Relaxed structures: Re(0001) on SnO2(110) (rutile structure)

The metal film is strained to fit the substrate, and the learned potential PET-MAD placed it. DFT then relaxed the substrate's upper half and the film's two nearest planes, with the rest of the film rigid.

The substrate's slab alone (36 O and 18 Sn atoms), relaxed in r2SCAN+rVV10:
54
Lattice="-6.7118 3.1974 0 -6.7118 -6.3949 0 0 0 28.8209" pbc="T T F"
O -10.069 -3.197 5.5
O -3.357 -3.197 5.5
O -3.357 0 5.5
O -7.956 -4.796 6.657
O -5.468 -4.796 6.657
Sn -10.068 -1.599 6.673
O -7.956 -1.599 6.657
O -5.468 -1.599 6.657
Sn -3.356 -1.599 6.673
O -7.956 1.599 6.657
O -5.468 1.599 6.657
Sn -3.356 1.599 6.673
Sn -6.712 -3.198 6.886
Sn -6.712 0 6.886
Sn 0 0 6.886
O -10.067 -3.198 8.12
O -3.355 -3.198 8.12
O -3.355 0 8.12
O -6.712 -3.197 8.879
O -6.712 0 8.879
O 0 0 8.879
O -8.764 -4.796 10.178
Sn -6.712 -4.796 10.178
Sn -10.068 -3.197 10.178
Sn -3.356 -3.197 10.178
O -11.371 -1.599 10.178
O -8.764 -1.599 10.178
Sn -6.712 -1.599 10.178
O -4.66 -1.599 10.178
O -2.052 -1.599 10.178
Sn -3.356 0 10.178
Sn -6.712 1.599 10.178
O -4.66 1.599 10.178
O -6.712 -3.197 11.476
O -6.712 0 11.476
O 0 0 11.476
O -10.069 -3.198 12.235
O -3.357 -3.198 12.235
O -3.357 0 12.235
Sn -6.713 -3.198 13.468
Sn -6.713 0 13.468
Sn -0.001 0 13.468
O -7.957 -4.796 13.697
O -5.469 -4.796 13.698
Sn -10.069 -1.599 13.682
O -7.957 -1.599 13.697
O -5.469 -1.599 13.698
Sn -3.357 -1.599 13.682
O -7.957 1.599 13.697
O -5.469 1.599 13.698
Sn -3.357 1.599 13.682
O -10.068 -3.197 14.854
O -3.357 -3.197 14.854
O -3.357 0 14.854

The strained film alone (40 Re atoms), relaxed in r2SCAN+rVV10:
40
Lattice="-6.7118 3.1974 0 -6.7118 -6.3949 0 0 0 28.8209" pbc="T T F"
Re -6.505 -5.381 16.975
Re -11.204 -4.102 16.975
Re -8.519 -3.463 16.975
Re -5.834 -2.823 16.975
Re -3.15 -2.184 16.975
Re -10.533 -1.544 16.975
Re -7.848 -0.905 16.975
Re -5.163 -0.265 16.975
Re -2.478 0.374 16.975
Re -7.177 1.653 16.975
Re -8.05 -4.959 19.087
Re -5.365 -4.32 19.087
Re -10.063 -3.041 19.087
Re -7.379 -2.401 19.087
Re -4.694 -1.762 19.087
Re -2.009 -1.122 19.087
Re -9.392 -0.483 19.087
Re -6.707 0.157 19.087
Re -4.023 0.796 19.087
Re -6.036 2.715 19.087
Re -6.506 -5.378 21.396
Re -11.204 -4.099 21.396
Re -8.52 -3.46 21.396
Re -5.835 -2.82 21.396
Re -3.15 -2.181 21.396
Re -10.533 -1.541 21.396
Re -7.848 -0.902 21.396
Re -5.164 -0.262 21.396
Re -2.479 0.377 21.396
Re -7.177 1.656 21.396
Re -8.072 -4.952 23.622
Re -5.387 -4.312 23.622
Re -10.086 -3.033 23.622
Re -7.401 -2.394 23.622
Re -4.716 -1.754 23.622
Re -2.031 -1.115 23.622
Re -9.414 -0.476 23.622
Re -6.73 0.164 23.622
Re -4.045 0.803 23.622
Re -6.058 2.722 23.622
